Relaxed structures: amorphous Ge39Se52.5S8.5

A learned potential made each cell by melting and quenching, and set its density. DFT then relaxed only the atoms.

A cell of the glass (Ge31S7Se42), relaxed in r2SCAN-D3:
80
Lattice="13.2194 0 0 0 13.2194 0 0 0 13.2194" pbc="T T T"
Se 12.966 5.218 0.15
Se 1.441 1.703 0.294
Se 7.14 9.755 0.635
Se 3.187 11.416 0.592
Ge 1.053 12.657 0.702
S 8.853 6.437 0.837
Se 11.511 13.108 0.894
Se 3.616 4.201 1.11
Ge 1.923 5.75 1.093
S 0.09 9.019 1.266
S 6.265 0.087 1.535
Ge 10.316 11.015 1.553
Se 10.883 3.435 2.009
S 7.041 3.511 1.983
Ge 7.637 7.881 2.017
Ge 8.357 1 2.056
Ge 12.273 6.971 2.148
Ge 8.97 4.696 2.256
Ge 2.714 2.2 2.389
Ge 6.893 11.387 2.414
Ge 12.439 10.463 2.919
Se 5.64 7.128 3.072
Se 1.025 12.063 3.05
Se 1.306 6.588 3.17
Se 8.921 12.085 3.464
Se 8.815 8.666 3.918
Se 1.131 3.363 4.187
Ge 6.835 3.692 4.234
Se 5.424 10.789 4.16
Ge 11.455 3.901 4.476
Se 8.679 5.189 4.582
Ge 6.534 8.745 4.613
Se 4.558 4.213 4.7
Se 12.506 8.919 4.77
Se 10.374 1.733 5.055
Se 6.998 1.605 5.373
Ge 0.98 1.287 5.49
Se 3.348 0.366 5.553
Ge 4.751 2.191 5.921
Se 12.591 12.406 5.981
Ge 11.646 10.349 6.548
S 6.274 8.172 6.731
Se 9.184 10.692 6.805
Ge 10.531 1.843 7.438
Se 7.271 4.842 7.501
Se 10.078 7.275 7.619
Ge 8.24 8.748 7.682
Se 5.663 11.857 7.669
Se 11.342 4.058 7.765
Se 0.91 1.96 7.888
Ge 3.148 11.912 8.133
Se 4.123 2.874 8.173
Ge 12.374 0.438 8.303
Ge 9.403 5.196 8.465
Se 12.719 9.553 8.533
Se 8.444 1.455 8.655
Ge 5.668 4.468 9.167
Ge 5.459 0.955 9.549
Se 0.9 5.91 9.54
S 4.593 6.294 9.639
Ge 5.997 10.62 9.659
Ge 12.318 11.568 9.696
Se 7.59 8.913 9.947
Se 3.746 9.916 10.116
Se 3.053 0.35 10.268
Ge 8.477 2.732 10.64
Se 12.153 1.751 10.674
Se 10.11 11.651 10.679
Se 9.366 4.924 10.817
Ge 2.915 5.176 10.884
Se 6.128 3.165 11.152
Se 11.469 8.002 11.461
Se 6.31 12.116 11.505
Ge 0.228 6.761 11.568
Se 0.6 11.207 11.588
Ge 3.915 11.803 11.645
Ge 10.757 0.394 11.869
S 8.88 1.51 12.462
Se 2.448 7.32 12.467
Ge 11.91 9.972 12.788

A cell of the glass (Ge31S7Se42), relaxed in r2SCAN-D3:
80
Lattice="13.2194 0 0 0 13.2194 0 0 0 13.2194" pbc="T T T"
S 9.681 5.794 0.041
Ge 7.954 2.436 0.225
Ge 2.076 4.328 0.196
Ge 5.338 13.106 0.444
Ge 5.127 9.186 0.506
S 3.17 0.4 1.091
Ge 8.002 6.725 1.098
Se 12.266 8.267 1.255
S 0.525 3.405 1.439
Se 4.12 4.54 1.439
Ge 10.259 9.546 1.382
Se 6.262 11.092 1.375
Ge 9.721 4.01 1.592
Se 6.433 1.414 1.83
Ge 2.92 6.585 1.954
Se 10.452 11.738 2.262
Se 7.432 4.862 2.51
Se 4.037 8.562 2.521
Se 8.517 8.498 2.645
Ge 2.112 3.575 3.255
Se 1.005 12.209 3.38
Se 1.615 6.011 3.815
Ge 12.07 11.329 3.924
Se 10.933 5.261 3.965
Ge 8.711 6.152 4.529
Se 12.156 9.021 4.486
Ge 11.028 2.876 4.785
Se 4.296 2.732 5.03
Se 4.983 12.056 5.07
Se 0.487 2.647 5.307
Ge 0.599 0.242 5.366
Ge 5.114 5.885 5.404
S 7.704 1.128 5.498
Se 2.516 9.035 5.653
Se 11.554 12.77 5.739
Se 5.942 8.313 6.172
Se 8.922 10.558 6.153
Ge 6.344 2.62 6.263
Se 7.131 4.828 6.548
Ge 10.884 9.256 6.47
Ge 3.472 11.071 6.579
Ge 6.578 12.644 6.865
Ge 2.844 3.089 7.002
Se 10.487 3.74 7
Se 13.211 6.38 7.069
Se 9.85 7.205 7.084
Se 1.929 12.851 7.211
S 3.682 5.595 7.33
Ge 2.182 7.29 7.269
Ge 7.977 8.689 7.339
Se 5.246 1.64 8.264
Se 12.105 9.959 8.366
Se 9.811 0.04 8.636
Ge 10.922 2.153 8.61
Ge 5.108 8.502 8.713
Se 4.473 10.924 8.659
Ge 13.003 7.823 8.96
Se 13.199 1.911 9.22
S 1.983 8.041 9.352
Se 7.433 8.904 9.562
Ge 6.406 1.591 10.405
Ge 8.79 1.071 10.501
Se 9.943 3.21 10.543
Ge 12.743 12.582 10.635
Se 11.817 6.759 10.71
Se 2.082 12.509 10.816
S 0.142 10.07 11.324
Se 5.39 12.844 11.312
Ge 12.652 2.959 11.438
Se 2.386 3.005 11.456
Se 6.322 3.443 11.758
Se 3.8 9.539 11.848
Ge 11.86 8.646 12.168
Se 9.738 9.697 12.296
Ge 1.927 0.894 12.545
Se 8.938 0.243 12.655
Se 6.366 7.39 12.763
Ge 1.886 10.765 12.838
Se 12.774 0.704 12.883
Se 1.774 6.647 13.045

A cell of the glass (Ge32S7Se43), relaxed in r2SCAN-D3:
82
Lattice="13.3274 0 0 0 13.3274 0 0 0 13.3274" pbc="T T T"
Ge 8.441 12.365 0.707
Se 13.002 2.703 0.767
Se 6.646 6.451 1.152
Ge 4.056 11.739 1.273
Se 1.655 12.771 1.48
Se 9.624 1.121 1.687
Ge 7.504 4.117 1.716
Se 5.149 3.011 1.797
Se 0.528 8.983 1.984
Ge 2.97 8.189 2.423
Se 11.902 6.155 2.502
Ge 3.93 5.12 2.58
Se 10.299 10.099 2.601
Ge 10.438 4.269 2.766
Se 7.025 12.125 2.787
Ge 1.266 10.991 2.999
Se 3.526 10.434 3.547
Se 1.882 3.74 3.574
Ge 1.551 1.105 3.782
Ge 10.301 7.258 3.944
Ge 8.373 10.628 3.973
Ge 10.15 0.52 4.205
Se 11.863 2.451 4.18
Se 3.877 0.566 4.504
Se 5.603 5.476 4.475
Se 7.19 8.627 4.642
Se 13.094 11.908 4.639
Se 2.029 7.255 4.677
Ge 11.376 10.293 4.723
Se 7.931 1.515 5.088
Se 9.51 5.085 5.144
S 11.958 8.33 5.587
Ge 3.921 6.559 5.782
Ge 1.534 3.77 5.939
Ge 11.279 3.792 6.038
Se 9.596 11.259 5.975
Ge 5.492 3.204 6.129
Se 6.014 11.694 6.216
S 13.1 4.972 6.64
Ge 3.033 0.277 6.66
Se 0.995 1.565 6.74
Ge 6.441 9.42 6.739
Se 2.568 11.291 6.974
Ge 8.326 2.086 7.338
Se 3.332 4.679 7.265
Se 4.589 8.107 7.473
S 7.025 3.844 7.754
Se 10.585 2.584 7.942
Ge 11.322 8.956 7.974
Se 4.456 1.118 8.357
S 7.936 9.445 8.421
Ge 6.047 12.637 8.406
Se 10.589 6.67 8.46
Se 12.232 12.428 8.468
Ge 0.918 11.148 8.623
Se 0.647 8.776 8.671
Se 8.105 0.317 8.974
Se 5.104 11.212 10.084
Ge 6.594 9.346 10.22
Se 0.152 2.288 10.275
Ge 13.065 13.287 10.53
Se 5.839 7.111 10.555
S 1.626 12.036 10.573
Ge 10.906 7.033 10.766
Ge 0.191 8.568 11.194
Se 11.197 9.349 11.194
S 12.969 6.354 11.332
S 6.076 3.563 11.443
Se 9.789 2.603 11.596
Se 9.386 5.938 12.222
Se 7.831 9.555 12.225
Ge 1.302 2.629 12.336
Se 3.177 1.144 12.438
Ge 7.396 7.198 12.37
Se 11.788 12.681 12.428
Se 2.553 4.65 12.499
Ge 4.4 3.15 12.812
Se 6.757 0.461 12.889
Ge 7.685 2.673 12.883
Ge 1.209 10.325 12.914
Se 3.568 9.82 13.047
Ge 11.132 1.512 13.192

A cell of the glass (Ge32S7Se43), relaxed in r2SCAN-D3:
82
Lattice="13.3274 0 0 0 13.3274 0 0 0 13.3274" pbc="T T T"
Ge 3.326 1.684 0.225
Ge 1.045 12.832 0.234
S 3.225 12.636 0.318
Se 12.943 8.201 1.043
Ge 3.981 4.727 1.108
S 5.07 6.654 1.91
Se 8.37 5.073 2.038
Ge 7.501 2.498 2.067
Se 11.466 2.752 2.108
Se 13.182 11.949 2.067
Se 1.463 4.752 2.214
Se 9.907 12.799 2.297
Se 6.254 12.463 2.46
Ge 0.1 6.642 2.752
Ge 5.521 10.023 2.758
Se 8.043 9.359 3.16
Se 5.413 3.279 3.292
Ge 6.299 5.475 3.313
Ge 10.239 4.307 3.396
Ge 8.203 11.737 3.491
Se 2.16 1.508 3.607
Ge 10.586 1.238 3.739
Ge 3.626 12.719 3.833
Ge 0.532 13.214 3.946
Se 11.391 6.291 4.033
S 1.503 7.573 4.268
Ge 2.649 5.438 4.426
Se 9.286 2.843 5.017
Se 1.614 11.41 5.09
Se 4.896 10.14 5.199
Se 12.112 0.518 5.373
Se 6.336 6.622 5.375
Se 5.052 0.602 5.622
Ge 7.743 8.93 5.749
Se 8.446 12.016 5.825
Se 0.775 4.32 5.904
Ge 8.626 5.726 6.249
Ge 6.08 11.889 6.259
Ge 0.242 6.899 6.373
Se 9.851 7.886 6.356
Ge 2.092 11.987 7.403
Se 1.851 1.098 7.641
Se 11.411 5.061 7.719
Se 2.391 6.933 7.732
Ge 2.073 4.638 7.896
Se 4.279 3.784 7.971
Ge 4.308 1.143 8.133
Ge 3.802 10.39 8.418
Se 0.167 10.847 8.383
S 7.856 5.621 8.477
Se 5.991 11.554 8.552
Se 11.814 1.154 8.832
Ge 11.892 3.475 9.401
Ge 9.85 5.875 9.352
Se 5.363 7.802 9.443
Se 9.666 11.389 9.403
Se 7.84 1.55 9.55
S 10.475 7.959 9.925
Ge 9.876 0.377 9.965
Se 0.889 3.902 9.988
Ge 1.516 1.308 10.371
S 3.223 11.581 10.399
Ge 1.266 10.619 10.481
Ge 5.031 3.877 10.571
S 3.773 1.888 11.037
Se 10.369 4.254 11.059
Se 1.464 8.297 11.056
Ge 3.759 7.8 11.231
Ge 6.786 8.597 11.207
Ge 8.291 10.667 11.248
Ge 7.712 0.991 11.875
Se 3.424 5.489 11.866
Se 13.072 11.608 11.984
Ge 10.032 7.813 12.124
Se 6.663 12.183 12.103
Se 7.923 6.713 12.189
Se 10.047 0.72 12.302
Se 5.014 9.144 12.718
Se 6.604 2.706 13.023
Se 9.816 10 12.991
Se 11.813 6.531 13.106
Se 0.789 1.821 13.218

A cell of the glass (Ge32S7Se43), relaxed in r2SCAN-D3:
82
Lattice="13.3274 0 0 0 13.3274 0 0 0 13.3274" pbc="T T T"
Se 12.28 1.45 0.191
Se 11.582 5.534 0.181
Se 7.741 6.49 0.191
Ge 8.565 12.797 0.224
Ge 9.567 9.44 0.715
Ge 6.098 10.555 0.752
Se 2.109 5.117 0.886
Se 8.927 2.878 1.228
Se 6.479 12.851 1.443
Ge 2.268 7.484 1.483
Se 2.989 11.274 1.848
Ge 13.177 5.473 1.935
Se 10.356 11.684 1.996
Se 4.326 7.952 2.501
Se 7.752 9.125 2.534
Se 2.833 1.95 2.81
Se 0.266 7.651 2.775
Se 6.195 3.758 3.101
Se 12.575 3.809 3.54
Ge 2.587 12.994 3.476
Ge 9.058 10.694 3.687
Se 9.447 1.881 4.178
Se 0.408 12.409 4.237
Ge 4.228 3.229 4.335
Se 2.637 5.011 4.522
Se 9.126 5.687 4.512
Ge 7.924 3.628 4.746
Ge 3.944 6.992 4.676
S 7.702 12.02 4.864
Ge 11.238 4.929 5.246
Se 10.39 9.459 5.219
Se 3.883 12.38 5.301
Ge 12.546 1.612 5.59
Se 6.016 6.671 5.646
S 2.687 8.637 5.567
Ge 6.175 9.212 5.737
Ge 9.007 0.231 5.81
Se 12.575 6.773 6.147
Ge 1.672 12.623 6.325
S 4.668 2.421 6.355
Se 11.164 12.794 6.577
Se 1.306 1.684 6.734
Ge 8.527 9.184 6.744
Ge 6.794 2.915 6.864
Se 11.264 3.473 7.086
Se 7.761 0.911 7.667
Ge 3.349 8.548 7.72
Ge 0.117 4.926 7.844
Se 2.94 6.206 8.024
S 9.124 7.354 7.992
Se 5.448 9.449 8.092
Ge 11.283 7.582 8.157
S 8.457 10.902 8.323
Ge 10.536 11.491 8.589
Se 12.157 9.76 8.675
S 3.379 13.131 8.746
Se 6.761 4.377 8.79
Ge 1.323 11.898 8.786
Se 1.946 9.53 9.268
Se 12.301 6.173 9.712
Se 3.298 3.336 9.811
S 0.262 1.576 10.047
Ge 5.603 2.993 10.335
Ge 3.311 5.898 10.359
Se 6.403 0.764 10.562
Se 10.425 12.784 10.647
Se 5.438 6.828 10.734
Ge 4.268 13.104 10.704
Se 9.551 3.64 11.139
Ge 12.527 0.253 11.436
Ge 1.485 2.725 11.661
Se 4.237 10.995 11.728
Ge 1.224 6.15 11.905
Se 0.243 11.574 12.272
Se 8.036 10.536 12.385
Se 3.167 0.968 12.6
Se 5.741 3.557 12.678
Se 2.007 8.432 12.698
Ge 8.029 4.28 12.874
Ge 2.468 12.019 13.018
Ge 5.266 6.183 13.078
Ge 10.8 3.276 13.154

A cell of the glass (Ge31S7Se42), relaxed in r2SCAN-D3:
80
Lattice="13.2194 0 0 0 13.2194 0 0 0 13.2194" pbc="T T T"
Se 10.64 4.62 0.04
Se 1.335 4.343 0.64
Se 0.168 7.606 0.653
Ge 5.477 10.469 0.692
Ge 3.033 2.659 0.815
Se 8.041 11.056 0.847
Ge 0.829 10.439 0.99
Se 2.066 0.46 1.055
Se 7.486 6.34 1.752
Se 3.708 7.33 1.797
Se 10.264 0.873 1.887
S 6.543 1.327 1.933
Ge 8.187 13.042 2.13
Ge 2.592 5.315 2.415
Se 4.422 11.824 2.52
Se 4.066 3.491 2.806
Se 11.367 5.846 2.951
Ge 8.564 9.74 3.1
Ge 12.782 12.85 3.325
Ge 9.039 5.656 3.431
Se 0.239 2.122 3.453
Se 6.361 8.868 3.859
Se 8.279 3.516 4.027
Se 12.03 9.472 4.029
Ge 5.768 11.069 4.229
Se 1.246 5.735 4.341
Se 8.047 12.057 4.309
Ge 2.444 1.178 4.584
Se 1.668 11.931 4.646
Ge 11.179 7.391 4.733
S 9.022 7.064 5.194
S 2.911 8.889 5.441
S 4.863 5.672 5.493
Ge 12.704 2.157 5.705
Ge 2.938 6.682 5.727
Se 11.669 13.171 5.718
Ge 9.162 3.358 6.222
Se 11.486 4.038 6.426
Ge 12.169 10.056 6.388
Se 5.085 11.725 6.409
S 8.867 1.221 6.616
Se 12.55 7.537 6.838
Ge 0.542 12.252 6.778
Se 1.481 1.885 6.883
Se 9.796 10.171 6.883
Ge 4.268 9.608 7.088
Se 7.355 4.342 7.573
Ge 5.168 5.967 7.832
Se 6.013 8.285 7.87
Se 2.491 6.102 8
S 9.255 6.952 8.75
Ge 9.24 1.14 8.867
Ge 11.373 7.397 9.011
Se 3.169 10.184 9.113
Ge 10.103 10.958 9.095
Se 11.288 13.026 9.208
Ge 0.957 11.631 9.4
Ge 8.656 4.881 9.477
Ge 1.795 7.977 9.619
Se 10.273 3.192 9.75
Ge 7.169 0.094 9.9
Se 11.87 9.504 9.951
Se 12.634 5.851 10.302
Se 8.103 11.022 10.26
Se 2.056 0.358 10.365
Se 3.256 6.618 11.141
Se 7.197 5.303 11.334
Se 8.04 1.489 11.843
Se 12.225 1.932 12.25
Se 5.074 12.251 12.228
Ge 0.677 0.332 12.286
Se 4.586 2.783 12.284
Ge 11.753 6.583 12.403
Se 9.901 8.043 12.36
Se 2.601 10.021 12.551
Ge 10.477 0.121 12.694
S 12.749 11.647 12.664
Ge 6.047 1.004 12.996
Ge 8.755 6.04 12.979
Ge 2.491 7.731 13.018
